Relaxed structures: Pnma CaZrO3(100) on R3c BiFeO3(11-20)

1 cell of CaZrO3(100) on 1 of BiFeO3(11-20), with [001] along [1-10-1]; the film is strained by +0.3% and −1.6% in the plane and +0.4% along its normal. The learned potential PET-MAD placed the film on the substrate, for up to three pairs of terminations. DFT then relaxed up to 6 Å on each side of the interface, with the rest of the substrate held and the rest of the film rigid, and the same atoms of each slab alone.

The interface (14 Bi, 14 Ca, 14 Fe, 84 O and 14 Zr atoms), relaxed in r2SCAN+rVV10:
140
Lattice="5.5861 0 0 0.056 7.88 0 0 0 51.84" pbc="T T F"
O 1.522 2.334 6.544
O 3.666 6.381 6.703
O 0.535 4.787 7.019
Bi 2.455 4.112 7.391
Fe 5.257 6.23 7.605
Bi 2.62 0.006 7.834
O 0.269 0.144 7.825
Fe 0.297 2.053 7.831
O 4.515 2.692 8.869
O 2.014 6.145 8.968
O 1.663 2.656 9.194
O 4.798 6.052 9.433
O 3.372 0.372 10.071
Fe 3.112 2.246 10.421
Bi 0.065 3.957 10.449
Fe 3.115 6.069 10.476
Bi 0.062 7.845 10.488
O 3.373 4.194 10.838
O 4.91 2.113 11.569
O 1.757 6.564 11.771
O 4.549 6.59 11.953
O 2.11 2.106 12.099
O 0.609 4.245 12.84
Bi 2.832 0.027 13.223
Fe 0.333 2.194 13.223
Bi 2.86 3.967 13.223
Fe 0.361 6.134 13.223
O 0.581 0.304 13.607
O 2.138 6.046 14.348
O 4.521 2.65 14.494
O 1.728 2.65 14.732
O 4.931 6.046 14.878
O 3.374 0.304 15.619
Bi 0.039 0.027 16.003
Fe 3.126 2.194 16.003
Bi 0.067 3.967 16.003
Fe 3.154 6.134 16.003
O 3.402 4.245 16.386
O 4.903 2.106 17.127
O 1.756 6.59 17.273
O 4.549 6.59 17.511
O 2.11 2.106 17.657
O 0.609 4.245 18.398
Bi 2.832 0.027 18.782
Fe 0.333 2.194 18.782
Bi 2.86 3.967 18.782
Fe 0.361 6.134 18.782
O 0.581 0.304 19.165
O 2.138 6.046 19.906
O 4.525 2.626 20.054
O 1.726 2.639 20.268
O 4.952 6.038 20.438
O 3.412 0.288 21.153
Fe 3.121 2.174 21.526
Fe 3.181 6.139 21.534
Bi 0.054 0.022 21.558
Bi 0.039 3.944 21.57
O 3.378 4.234 21.857
O 4.874 2.091 22.727
O 1.828 6.595 22.856
O 4.593 6.582 23.041
O 2.078 1.994 23.139
O 0.583 4.237 23.936
Bi 2.776 4.059 24.239
Bi 2.801 0.107 24.274
Fe 0.313 2.146 24.389
Fe 0.318 6.212 24.402
O 0.682 0.269 24.729
O 2.071 5.811 25.462
O 1.829 2.751 25.68
O 4.723 2.174 25.902
O 4.902 6.232 26.034
O 2.609 0.255 26.904
Ca 0.362 4.186 26.889
Ca 0.295 0.225 27.2
Zr 3.136 2.224 27.246
Zr 3.191 6.147 27.243
O 3.729 4.19 27.539
O 1.458 5.716 28.302
O 1.458 2.702 28.373
O 4.248 1.741 28.909
O 4.275 6.652 28.914
O 0.987 0.244 29.759
Ca 3.082 4.172 29.819
Zr 0.357 2.197 30.048
Zr 0.385 6.176 30.039
O 5.343 4.193 30.295
Ca 3.205 0.254 30.387
O 2.036 2.656 31.227
O 2.063 5.715 31.215
O 4.83 1.762 31.788
O 4.864 6.605 31.791
Ca 0.437 4.189 32.642
O 2.512 0.248 32.7
Zr 3.143 2.216 32.949
Zr 3.171 6.155 32.948
O 3.774 4.183 33.197
Ca 0.263 0.242 33.255
O 1.456 2.668 34.108
O 1.479 5.706 34.107
O 4.244 1.766 34.685
O 4.277 6.608 34.683
Ca 3.085 4.182 35.537
O 0.953 0.243 35.595
Zr 0.35 2.216 35.844
Zr 0.379 6.155 35.842
Ca 3.202 0.249 36.149
O 5.333 4.188 36.092
O 2.042 2.666 37.001
O 2.065 5.701 37.004
O 4.83 1.762 37.576
O 4.864 6.605 37.58
Ca 0.437 4.189 38.431
O 2.512 0.248 38.489
Zr 3.143 2.216 38.737
Zr 3.171 6.155 38.736
Ca 0.263 0.242 39.043
O 3.774 4.183 38.986
O 1.456 2.668 39.897
O 1.479 5.706 39.896
O 4.263 1.753 40.456
O 4.295 6.623 40.455
Ca 3.081 4.181 41.257
O 0.962 0.242 41.452
Zr 0.31 2.217 41.654
Zr 0.338 6.154 41.652
O 5.331 4.188 41.912
Ca 3.233 0.252 41.959
O 2.133 2.625 42.682
O 2.153 5.732 42.691
O 4.832 1.797 43.365
O 4.871 6.568 43.373
O 2.81 0.249 44.429
Ca 0.283 4.203 44.392
Zr 2.968 2.322 44.452
Zr 2.994 6.053 44.453
Ca 0.449 0.255 44.697
O 3.719 4.184 44.921
O 1.258 2.365 45.361
O 1.287 6.027 45.368

The strained slab of Pnma CaZrO3(100) alone (14 Ca, 42 O and 14 Zr atoms), relaxed in r2SCAN+rVV10:
70
Lattice="5.5861 0 0 0.056 7.88 0 0 0 33.6" pbc="T T F"
O 5.015 2.06 7.273
O 5.044 6.286 7.273
O 2.553 0.244 7.715
Ca 0.243 4.174 7.927
Zr 3.31 2.103 8.182
O 3.465 4.179 8.195
Zr 3.34 6.258 8.185
Ca 0.401 0.23 8.265
O 1.446 2.627 9.273
O 1.467 5.736 9.269
O 4.157 1.788 9.945
O 4.191 6.587 9.942
O 0.951 0.238 10.744
Ca 3.036 4.174 10.666
Zr 0.381 2.21 10.99
Zr 0.411 6.152 10.99
O 5.311 4.184 11.178
Ca 3.2 0.248 11.39
O 2.018 2.675 12.178
O 2.041 5.68 12.182
O 4.823 1.757 12.744
O 4.857 6.6 12.747
Ca 0.43 4.184 13.598
O 2.506 0.243 13.656
Zr 3.136 2.211 13.905
Zr 3.165 6.15 13.904
Ca 0.257 0.237 14.211
O 3.767 4.177 14.153
O 1.449 2.663 15.065
O 1.473 5.7 15.063
O 4.237 1.761 15.641
O 4.271 6.603 15.639
Ca 3.078 4.177 16.493
O 0.946 0.238 16.551
Zr 0.343 2.21 16.8
Zr 0.372 6.15 16.798
O 5.327 4.183 17.048
Ca 3.196 0.244 17.105
O 2.035 2.661 17.957
O 2.059 5.696 17.96
O 4.823 1.757 18.533
O 4.857 6.6 18.536
O 2.506 0.243 19.445
Ca 0.43 4.184 19.387
Zr 3.136 2.211 19.694
Zr 3.165 6.15 19.693
O 3.767 4.177 19.942
Ca 0.257 0.237 20
O 1.449 2.663 20.853
O 1.473 5.7 20.852
O 4.256 1.748 21.413
O 4.289 6.617 21.412
Ca 3.075 4.176 22.213
O 0.956 0.237 22.408
Zr 0.303 2.212 22.61
Zr 0.331 6.149 22.608
Ca 3.226 0.247 22.916
O 5.324 4.183 22.869
O 2.126 2.62 23.638
O 2.146 5.727 23.647
O 4.825 1.792 24.321
O 4.864 6.563 24.33
Ca 0.277 4.198 25.348
O 2.803 0.244 25.385
Zr 2.961 2.317 25.408
Zr 2.988 6.048 25.41
Ca 0.442 0.25 25.653
O 3.712 4.179 25.877
O 1.252 2.36 26.317
O 1.281 6.022 26.324

The interface (14 Bi, 14 Ca, 14 Fe, 84 O and 14 Zr atoms), relaxed in r2SCAN+rVV10:
140
Lattice="5.5861 0 0 0.056 7.88 0 0 0 53.76" pbc="T T F"
O 1.236 6.651 7.405
O 1.953 2.045 7.76
Bi 2.511 0.028 8.404
O 0.556 4.12 8.407
Bi 2.807 3.88 8.659
Fe 0.474 5.918 8.897
Fe 0.45 2.299 9.02
O 0.591 0.458 9.331
O 2.131 5.901 9.904
O 4.46 2.699 10
O 1.821 2.822 10.327
O 4.902 6.094 10.341
O 3.373 0.312 11.165
Bi 0.006 0.077 11.547
Fe 3.163 2.195 11.527
Fe 3.128 6.19 11.488
Bi 5.613 4.102 11.627
O 3.432 4.306 11.945
O 4.884 2.174 12.65
O 1.757 6.551 12.811
O 4.549 6.59 13.011
O 2.11 2.106 13.158
O 0.609 4.245 13.899
Bi 2.832 0.027 14.282
Fe 0.333 2.194 14.282
Bi 2.86 3.967 14.282
Fe 0.361 6.134 14.282
O 0.581 0.304 14.666
O 2.138 6.046 15.407
O 4.521 2.65 15.553
O 1.728 2.65 15.79
O 4.931 6.046 15.937
O 3.374 0.304 16.678
Bi 0.039 0.027 17.061
Fe 3.126 2.194 17.061
Bi 0.067 3.967 17.061
Fe 3.154 6.134 17.061
O 3.402 4.245 17.445
O 4.903 2.106 18.186
O 1.756 6.59 18.332
O 4.549 6.59 18.57
O 2.11 2.106 18.716
O 0.609 4.245 19.457
Bi 2.832 0.027 19.84
Fe 0.333 2.194 19.84
Bi 2.86 3.967 19.84
Fe 0.361 6.134 19.84
O 0.581 0.304 20.224
O 2.138 6.046 20.965
O 4.524 2.624 21.112
O 1.725 2.637 21.327
O 4.951 6.039 21.495
O 3.414 0.287 22.213
Bi 0.055 0.023 22.612
Fe 3.123 2.175 22.581
Bi 0.041 3.945 22.625
Fe 3.183 6.137 22.59
O 3.379 4.232 22.913
O 4.876 2.09 23.779
O 1.83 6.592 23.915
O 4.594 6.579 24.096
O 2.08 1.992 24.195
O 0.581 4.234 24.989
Bi 2.802 0.111 25.325
Bi 2.774 4.059 25.293
Fe 0.312 2.144 25.441
Fe 0.318 6.211 25.454
O 0.682 0.267 25.782
O 2.061 5.803 26.523
O 1.825 2.749 26.733
O 4.718 2.172 26.951
O 4.896 6.233 27.085
Ca 0.36 4.188 27.939
O 2.604 0.254 27.956
Ca 0.29 0.224 28.25
Zr 3.133 2.223 28.296
Zr 3.187 6.146 28.292
O 3.727 4.189 28.59
O 1.456 2.703 29.426
O 1.456 5.714 29.357
O 4.248 1.738 29.958
O 4.272 6.65 29.966
O 0.984 0.243 30.811
Ca 3.078 4.173 30.868
Zr 0.354 2.196 31.096
Zr 0.382 6.175 31.089
O 5.339 4.192 31.347
Ca 3.202 0.253 31.436
O 2.033 2.655 32.279
O 2.058 5.714 32.268
O 4.825 1.762 32.838
O 4.859 6.605 32.841
Ca 0.433 4.189 33.693
O 2.508 0.248 33.75
Zr 3.138 2.215 33.999
Zr 3.167 6.154 33.998
O 3.77 4.182 34.247
Ca 0.259 0.242 34.305
O 1.451 2.667 35.159
O 1.475 5.705 35.157
O 4.239 1.765 35.735
O 4.273 6.607 35.733
O 0.949 0.242 36.645
Ca 3.08 4.181 36.587
Zr 0.345 2.215 36.894
Zr 0.374 6.155 36.892
O 5.329 4.188 37.142
Ca 3.198 0.248 37.199
O 2.038 2.666 38.051
O 2.061 5.701 38.055
O 4.825 1.762 38.627
O 4.859 6.605 38.63
O 2.508 0.248 39.539
Ca 0.433 4.189 39.481
Zr 3.138 2.215 39.788
Zr 3.167 6.154 39.787
O 3.77 4.182 40.036
Ca 0.259 0.242 40.094
O 1.451 2.667 40.947
O 1.475 5.705 40.946
O 4.258 1.752 41.507
O 4.291 6.622 41.506
Ca 3.077 4.18 42.307
O 0.958 0.241 42.502
Zr 0.305 2.216 42.704
Zr 0.333 6.153 42.703
Ca 3.229 0.252 43.01
O 5.327 4.188 42.963
O 2.129 2.624 43.732
O 2.148 5.732 43.741
O 4.828 1.796 44.415
O 4.867 6.567 44.424
Ca 0.279 4.203 45.443
O 2.805 0.248 45.479
Zr 2.964 2.321 45.502
Zr 2.99 6.053 45.504
Ca 0.445 0.254 45.747
O 3.715 4.183 45.971
O 1.254 2.364 46.411
O 1.283 6.027 46.418
